Relaxed surfaces of N9In4W6 (R3m)

Miller indices refer to the conventional cell with roughly a = 2.9 Å, c = 96.8 Å. A slab's termination, or an adsorbate's site, needn't be the most stable one. Unless it was free, the lattice is the bulk crystal's, which may come from another functional.

A (0001) slab (4 In, 9 N and 6 W atoms), relaxed in r2SCAN+rVV10:
19
Lattice="2.9037 0 0 -1.4519 2.5147 0 0 0 43.9903" pbc="T T F"
In 0 0 7.353
N 0 0 9.569
W 1.452 0.838 10.777
N 0 0 12.183
W 1.452 0.838 13.613
N 0 0 14.809
In 0 0 17.095
N 0 0 19.376
W 1.452 0.838 20.575
N 0 0 21.994
W 1.452 0.838 23.414
N 0 0 24.613
In 0 0 26.894
N 0 0 29.18
W 1.452 0.838 30.376
N 0 0 31.806
W 1.452 0.838 33.212
N 0 0 34.42
In 0 0 36.636

A (1 0 -1 10) slab (20 In, 45 N and 30 W atoms), relaxed in r2SCAN+rVV10 with the first 35 atoms held:
95
Lattice="2.9037 0 0 0 33.4576 0 0 0 26.751" pbc="T T F"
W 1.452 1.165 11.547
In 0 4.742 11.487
W 0 11.272 11.528
In 1.452 14.79 11.484
In 0 18.04 11.509
In 1.452 28.086 11.506
W 0 24.511 11.566
N 1.452 12.652 12.037
N 0 2.536 12.058
N 1.452 25.88 12.077
W 0 8.527 12.239
W 0 21.766 12.276
W 1.452 31.874 12.258
N 0 0.001 12.714
N 1.452 10.121 12.692
N 1.452 23.338 12.735
N 1.452 7.579 13.35
N 1.452 20.807 13.39
N 0 30.923 13.37
In 1.452 5.372 13.921
In 0 15.42 13.919
In 1.452 18.67 13.943
In 0 28.716 13.941
W 0 1.795 13.981
W 1.452 11.902 13.963
W 1.452 25.142 14
N 1.452 3.166 14.492
N 0 13.282 14.472
N 0 26.51 14.512
W 1.452 9.157 14.674
W 1.452 22.396 14.711
W 0 32.504 14.692
N 1.452 0.631 15.148
N 0 10.751 15.127
N 0 23.968 15.17
W 0 7.582 7.507
W 0 20.809 7.532
W 1.452 30.933 7.528
N 1.452 8.969 7.967
N 1.452 22.192 8.011
N 0 32.318 7.992
N 1.452 6.445 8.315
N 0 29.795 8.335
N 1.452 19.645 8.379
In 0 14.062 8.636
In 1.452 17.434 8.744
In 1.452 4.11 8.784
In 0 27.451 8.802
W 0 0.51 9.243
W 1.452 10.61 9.219
W 1.452 23.847 9.26
N 1.452 1.857 9.536
N 0 11.982 9.536
N 0 25.2 9.57
W 1.452 7.901 9.838
W 1.452 21.134 9.869
W 0 31.249 9.859
N 0 9.479 10.317
N 1.452 32.82 10.341
N 0 22.696 10.355
N 0 6.946 10.908
N 1.452 30.291 10.92
N 0 20.172 10.963
N 0 8.231 15.799
N 0 21.451 15.83
N 1.452 31.564 15.811
W 1.452 2.354 16.373
W 0 12.476 16.36
W 0 25.696 16.393
In 0 6.042 16.546
In 1.452 16.091 16.611
In 0 19.358 16.641
In 1.452 29.378 16.566
N 1.452 13.869 16.944
N 0 3.745 16.996
N 1.452 27.08 17.006
W 0 9.729 17.162
W 0 22.94 17.202
W 1.452 33.044 17.179
N 0 1.224 17.513
N 1.452 11.373 17.48
N 1.452 24.565 17.536
N 1.452 8.834 18.173
N 1.452 22.022 18.2
N 0 32.146 18.189
W 0 2.872 18.742
W 1.452 13.045 18.739
W 1.452 26.226 18.769
In 1.452 6.923 19.221
In 0 30.232 19.246
In 1.452 20.166 19.375
N 0 13.98 19.544
In 0 16.33 19.518
N 1.452 3.528 19.694
N 0 26.95 19.674

A (10-11) slab (20 In, 45 N and 30 W atoms), relaxed in r2SCAN+rVV10 with the first 29 atoms held:
95
Lattice="2.9037 0 0 -1.4519 32.4014 0 0 0 26.3017" pbc="T T F"
In 0 27.571 11.139
N 0 29.849 11.08
N 0 25.292 11.197
N 0 20.054 11.333
N 0 22.667 11.265
In 0 17.847 11.39
W 1.452 11.315 12.398
W 1.452 8.479 12.471
W 1.452 1.528 12.651
W 0 31.091 12.724
W 0 24.139 12.904
W 0 21.304 12.978
In 0 14.752 13.147
N 0 12.544 13.204
N 0 7.305 13.34
N 0 9.93 13.272
In 0 5.027 13.399
N 0 0.131 13.526
N 0 2.748 13.458
N 1.452 29.914 13.593
N 1.452 25.357 13.711
In 1.452 27.636 13.652
N 1.452 20.119 13.847
N 1.452 22.733 13.779
In 1.452 17.912 13.904
W 0 11.38 14.912
W 0 8.545 14.985
W 0 1.593 15.165
W 1.452 31.156 15.238
In 0 14.491 7.369
W 1.452 11.1 7.505
W 1.452 8.421 7.594
W 1.452 1.31 7.777
In 0 4.878 7.903
W 0 31.033 7.855
W 0 23.922 8.024
N 0 12.352 8.132
W 0 21.237 8.081
N 0 7.229 8.263
In 1.452 27.487 8.308
N 0 2.545 8.357
N 0 9.8 8.357
N 1.452 29.836 8.51
In 1.452 17.755 8.577
N 1.452 25.152 8.635
N -1.452 32.396 8.634
N 1.452 20.007 8.77
N 1.452 22.589 8.855
W 0 11.258 9.921
W 0 8.414 9.998
W 0 1.468 10.18
In 1.452 14.69 10.31
W 1.452 31.012 10.261
W 1.452 24.077 10.427
W 1.452 21.226 10.495
In 1.452 4.958 10.706
N 1.452 12.487 10.682
N 1.452 7.246 10.812
N 1.452 9.87 10.787
N 1.452 2.674 10.923
N 1.452 0.063 11.048
W 1.452 24.21 15.4
W 1.452 21.41 15.485
N 1.452 9.983 15.737
N 1.452 7.381 15.83
N 1.452 12.561 15.753
N 1.452 0.195 15.995
N 1.452 2.779 15.969
In 1.452 5.075 15.986
In 1.452 14.751 15.953
N 0 30.015 16.103
N 0 22.835 16.238
N 0 25.425 16.182
In 0 27.725 16.229
N 0 20.274 16.393
In 0 18.101 16.774
W 1.452 8.5 17.527
W 1.452 11.383 17.453
W 1.452 1.699 17.712
W 0 31.19 17.786
W 0 24.409 17.94
W 0 21.53 18.023
N 0 9.981 18.076
N 0 12.545 18.213
N 0 0.258 18.34
N 0 7.385 18.303
N 0 2.848 18.44
In 0 5.115 18.574
N 1.452 22.966 18.569
N 1.452 30.081 18.577
N 1.452 25.565 18.657
In 0 14.579 18.839
N 1.452 20.416 18.849
In 1.452 27.835 18.806
In 1.452 18.465 19.711

A (01-15) slab (20 In, 45 N and 30 W atoms), relaxed in r2SCAN+rVV10 with the first 40 atoms held:
95
Lattice="2.9037 0 0 1.4519 32.6606 0 0 0 28.8623" pbc="T T F"
N 2.904 29.096 11.798
N 2.904 31.693 12.134
W 2.904 7.444 12.377
W 2.904 20.361 12.358
N 1.452 1.629 12.47
W 2.904 10.257 12.741
W 2.904 23.173 12.722
In 1.452 3.89 12.762
In 1.452 16.867 12.751
N 1.452 19.055 13.034
N 1.452 6.15 13.055
N 1.452 8.754 13.392
N 1.452 21.649 13.37
W 2.904 30.07 13.614
N 1.452 11.347 13.727
N 1.452 24.253 13.707
W 1.452 0.225 13.978
In 1.452 13.537 14.011
In 1.452 26.513 13.999
N 1.452 28.773 14.292
N 1.452 31.37 14.628
W 1.452 7.121 14.871
W 1.452 20.038 14.852
N 2.904 1.307 14.964
W 1.452 9.934 15.235
In 2.904 16.544 15.245
W 1.452 22.851 15.216
In 2.904 3.567 15.256
N 2.904 5.827 15.549
N 2.904 18.733 15.528
N 2.904 8.432 15.886
N 2.904 21.326 15.864
W 1.452 29.747 16.108
N 2.904 11.024 16.221
N 2.904 23.93 16.201
In 2.904 13.215 16.504
In 2.904 26.19 16.493
W 1.452 32.563 16.472
N 2.904 28.451 16.785
N 2.904 31.048 17.122
In 1.452 17.614 7.264
W 2.904 21.042 7.515
W 2.904 23.7 7.87
N 1.452 19.724 8.009
N 1.452 22.249 8.491
In 1.452 27.202 8.551
N 1.452 24.819 8.653
W 2.904 30.767 8.786
W 1.452 0.767 9.129
N 1.452 29.48 9.246
N 1.452 31.994 9.766
N 2.904 1.895 9.902
W 1.452 20.644 9.904
In 2.904 4.251 9.956
W 1.452 7.827 10.007
In 2.904 17.128 10.071
W 1.452 10.492 10.336
W 1.452 23.473 10.264
N 2.904 6.541 10.499
N 2.904 19.347 10.54
N 2.904 21.951 10.902
N 2.904 9.071 10.966
In 2.904 13.885 11.059
N 2.904 11.634 11.159
N 2.904 24.558 11.19
W 1.452 30.372 11.159
In 2.904 26.847 11.328
W 2.904 0.554 11.527
W 2.904 6.799 17.347
W 2.904 19.717 17.364
N 1.452 0.945 17.454
W 2.904 9.579 17.718
W 2.904 22.594 17.75
In 1.452 3.214 17.812
N 1.452 5.511 18.001
N 1.452 18.485 17.97
N 1.452 21.058 18.146
N 1.452 8.082 18.32
In 1.452 16.364 18.255
N 1.452 23.623 18.641
W 2.904 29.359 18.63
N 1.452 10.622 18.735
W 2.904 32.255 19.009
In 1.452 25.869 19.058
N 1.452 28.136 19.231
In 1.452 12.789 19.266
N 1.452 30.73 19.412
N 2.904 0.618 19.905
W 1.452 6.343 19.853
W 1.452 9.203 20.226
In 2.904 2.838 20.366
N 2.904 5.12 20.448
N 2.904 7.716 20.624
N 2.904 10.226 21.162
In 2.904 12.113 22.136

A (01-12) slab (20 In, 45 N and 30 W atoms), relaxed in r2SCAN+rVV10 with the first 32 atoms held:
95
Lattice="2.9037 0 0 0 32.4339 0 0 0 26.9579" pbc="T T F"
N 0 32.174 11.298
N 0 2.356 11.433
In 0 4.632 11.551
N 0 6.908 11.669
N 0 9.53 11.805
N 0 12.141 11.94
In 0 14.347 12.054
W 0 20.893 12.393
W 0 23.725 12.539
W 0 30.67 12.899
W 0 1.072 13.045
In 1.452 17.44 13.053
N 1.452 19.644 13.167
N 1.452 22.255 13.303
W 0 8.016 13.405
N 1.452 24.877 13.438
W 0 10.848 13.552
In 1.452 27.153 13.556
N 1.452 29.429 13.674
N 1.452 32.044 13.809
N 1.452 2.226 13.945
In 1.452 4.502 14.062
N 1.452 6.778 14.18
N 1.452 9.4 14.316
N 1.452 12.011 14.451
In 1.452 14.217 14.565
W 1.452 20.763 14.904
W 1.452 23.595 15.051
W 1.452 30.54 15.41
W 1.452 0.942 15.557
In 0 17.31 15.565
N 0 19.514 15.679
W 0 21.169 7.517
In 1.452 17.649 7.61
W 0 23.852 7.653
W 0 31.001 8.024
N 1.452 19.894 8.105
In 1.452 27.414 8.068
W 0 1.246 8.168
N 1.452 25.035 8.339
N 1.452 22.462 8.391
W 0 8.35 8.533
N 1.452 29.751 8.575
In 1.452 4.782 8.723
W 0 11.03 8.656
N 1.452 2.428 8.855
N 1.452 32.299 8.911
In 1.452 14.468 9.045
N 1.452 7.106 9.112
N 1.452 9.662 9.399
N 1.452 12.236 9.38
W 1.452 20.982 9.922
W 1.452 23.828 10.061
In 0 17.543 10.386
W 1.452 30.786 10.421
W 1.452 1.213 10.576
N 0 19.749 10.665
N 0 22.365 10.817
W 1.452 8.14 10.931
N 0 24.985 10.898
In 0 27.28 10.864
W 1.452 10.988 11.072
N 0 29.565 11.142
N 0 22.13 15.766
W 1.452 7.884 15.9
N 0 24.728 15.931
W 1.452 10.68 16.054
In 0 27.031 16.145
N 0 29.331 16.181
N 0 31.916 16.276
N 0 2.06 16.451
In 0 4.348 16.637
N 0 6.651 16.652
N 0 9.238 16.772
N 0 11.797 16.983
In 0 13.975 17.352
W 0 20.648 17.424
W 0 23.539 17.591
W 0 30.361 17.954
W 0 0.839 18.103
N 1.452 19.471 18.13
N 1.452 22.042 18.094
W 0 7.627 18.435
N 1.452 24.632 18.4
W 0 10.507 18.588
In 1.452 17.39 18.6
N 1.452 29.191 18.647
N 1.452 31.788 18.619
In 1.452 26.905 18.733
N 1.452 1.928 18.922
N 1.452 6.453 19.123
N 1.452 9.057 19.1
In 1.452 4.174 19.212
N 1.452 11.607 19.431
In 1.452 13.596 20.207

A (10-14) slab (20 In, 45 N and 30 W atoms), relaxed in r2SCAN+rVV10 with the first 38 atoms held:
95
Lattice="2.9037 0 0 0 32.5636 0 0 0 28.2391" pbc="T T F"
N 0 0.001 11.859
W 1.452 24.149 11.888
N 0 29.959 12.129
W 1.452 21.328 12.18
W 0 11.323 12.373
In 0 27.692 12.364
N 0 25.425 12.598
W 0 8.502 12.665
In 1.452 14.807 12.855
N 0 22.813 12.869
N 1.452 12.611 13.082
N 0 20.213 13.138
W 0 1.585 13.381
N 1.452 10.01 13.351
In 0 18.017 13.365
N 1.452 7.398 13.622
W 0 31.325 13.673
In 1.452 5.131 13.856
N 1.452 2.864 14.091
N 1.452 0.259 14.361
W 0 24.408 14.389
N 1.452 30.218 14.63
W 0 21.587 14.681
W 1.452 11.582 14.874
In 1.452 27.951 14.865
N 1.452 25.684 15.1
W 1.452 8.761 15.166
In 0 15.066 15.356
N 1.452 23.072 15.37
N 0 12.87 15.583
N 1.452 20.472 15.639
W 1.452 1.844 15.882
N 0 10.269 15.853
In 1.452 18.276 15.866
N 0 7.657 16.123
W 1.452 31.584 16.174
In 0 5.39 16.358
N 0 3.123 16.592
In 1.452 14.164 7.325
W 0 10.73 7.51
W 0 8.069 7.809
N 1.452 12.035 8.027
In 1.452 4.561 8.389
W 0 0.995 8.529
N 1.452 9.505 8.461
N 1.452 6.934 8.568
W 0 30.893 8.813
N 1.452 2.271 9.019
W 0 23.824 9.51
In 1.452 27.396 9.549
N 1.452 32.312 9.482
N 1.452 29.75 9.562
W 0 21.147 9.769
W 1.452 11.077 9.908
N 1.452 25.098 10.037
In 0 14.553 10.116
W 1.452 8.248 10.205
N 1.452 22.555 10.432
N 0 12.356 10.573
In 1.452 17.735 10.559
N 1.452 19.982 10.562
W 1.452 1.338 10.911
N 0 9.758 10.879
N 0 7.145 11.107
In 0 4.855 11.177
W 1.452 31.055 11.214
N 0 2.596 11.57
N 0 0.523 16.817
W 1.452 24.672 16.871
N 0 30.519 17.129
W 1.452 21.886 17.173
W 0 11.832 17.392
In 0 28.243 17.428
N 0 25.945 17.554
W 0 8.95 17.706
N 0 23.367 17.812
N 1.452 13.049 18.04
N 1.452 10.478 18.141
N 0 20.825 18.17
In 1.452 15.163 18.272
W 0 2.17 18.408
N 1.452 7.899 18.57
In 0 18.667 18.677
W 0 31.833 18.711
In 1.452 5.642 18.933
N 1.452 3.375 19.044
N 1.452 0.78 19.147
W 0 25.072 19.387
N 1.452 30.789 19.585
W 0 22.207 19.694
N 1.452 26.282 20.01
In 1.452 28.562 19.991
N 1.452 23.684 20.125
N 1.452 21.166 20.607
In 1.452 19.249 21.522

A (01-18) slab (20 In, 45 N and 30 W atoms), relaxed in r2SCAN+rVV10 with the first 33 atoms held:
95
Lattice="2.9037 0 0 0 33.0774 0 0 0 26.7066" pbc="T T F"
N 0 17.859 11.363
W 1.452 21.989 11.362
N 1.452 30.529 11.418
N 0 10.121 11.473
N 1.452 0.016 11.949
In 0 12.283 11.921
N 0 20.42 11.893
W 0 5.821 12.295
In 1.452 2.248 12.411
N 0 22.991 12.426
W 1.452 28.799 12.772
N 1.452 4.479 12.873
W 0 8.598 12.87
In 0 25.223 12.888
W 0 18.702 13.25
N 0 27.455 13.35
W 1.452 31.579 13.348
N 1.452 7.051 13.406
In 1.452 15.188 13.378
N 1.452 17.35 13.826
W 0 21.479 13.825
N 1.452 9.611 13.936
N 0 30.019 13.881
In 1.452 11.773 14.383
N 1.452 19.91 14.356
N 0 32.583 14.412
W 1.452 5.311 14.757
In 0 1.738 14.874
N 1.452 22.481 14.888
W 0 28.289 15.235
N 0 3.969 15.336
W 1.452 8.088 15.332
In 1.452 24.713 15.35
In 1.452 3.443 7.126
In 0 25.885 7.304
W 0 6.893 7.517
N 0 23.683 7.497
N 1.452 5.547 7.902
In 1.452 16.267 8.015
W 1.452 29.814 8.006
W 0 9.514 8.063
W 0 19.774 8.45
N 0 28.535 8.361
W 1.452 32.47 8.533
N 1.452 8.039 8.574
N 1.452 18.408 8.853
W 0 22.597 8.857
N 1.452 10.593 8.968
In 1.452 12.853 9.018
N 0 31.013 9.074
N 0 0.475 9.405
N 1.452 20.955 9.422
In 0 2.754 9.805
W 1.452 6.315 9.867
N 1.452 23.484 9.984
In 1.452 25.771 10.185
W 0 29.282 10.342
N 0 4.99 10.4
W 1.452 9.105 10.443
In 0 15.732 10.748
W 1.452 19.206 10.783
N 1.452 27.969 10.876
W 0 32.089 10.921
N 0 7.551 10.966
W 1.452 18.21 15.705
N 0 6.534 15.819
N 1.452 26.976 15.803
W 0 31.066 15.791
In 0 14.649 16.212
N 0 16.875 16.308
W 1.452 20.983 16.265
N 1.452 29.522 16.293
N 0 9.062 16.404
N 0 19.418 16.76
N 1.452 32.046 16.852
In 0 11.166 17.107
W 0 4.726 17.237
N 0 21.98 17.33
In 1.452 1.239 17.495
W 1.452 27.733 17.72
N 1.452 3.485 17.769
W 0 7.553 17.806
In 0 24.272 18.024
N 1.452 6.044 18.104
W 0 17.673 18.185
N 0 26.491 18.244
W 1.452 30.613 18.335
W 0 20.427 18.583
N 0 29 18.599
N 1.452 16.429 18.732
N 1.452 8.524 18.794
N 1.452 19.055 19.045
In 1.452 14.284 19.145
N 0 31.463 19.229
In 1.452 10.373 19.872
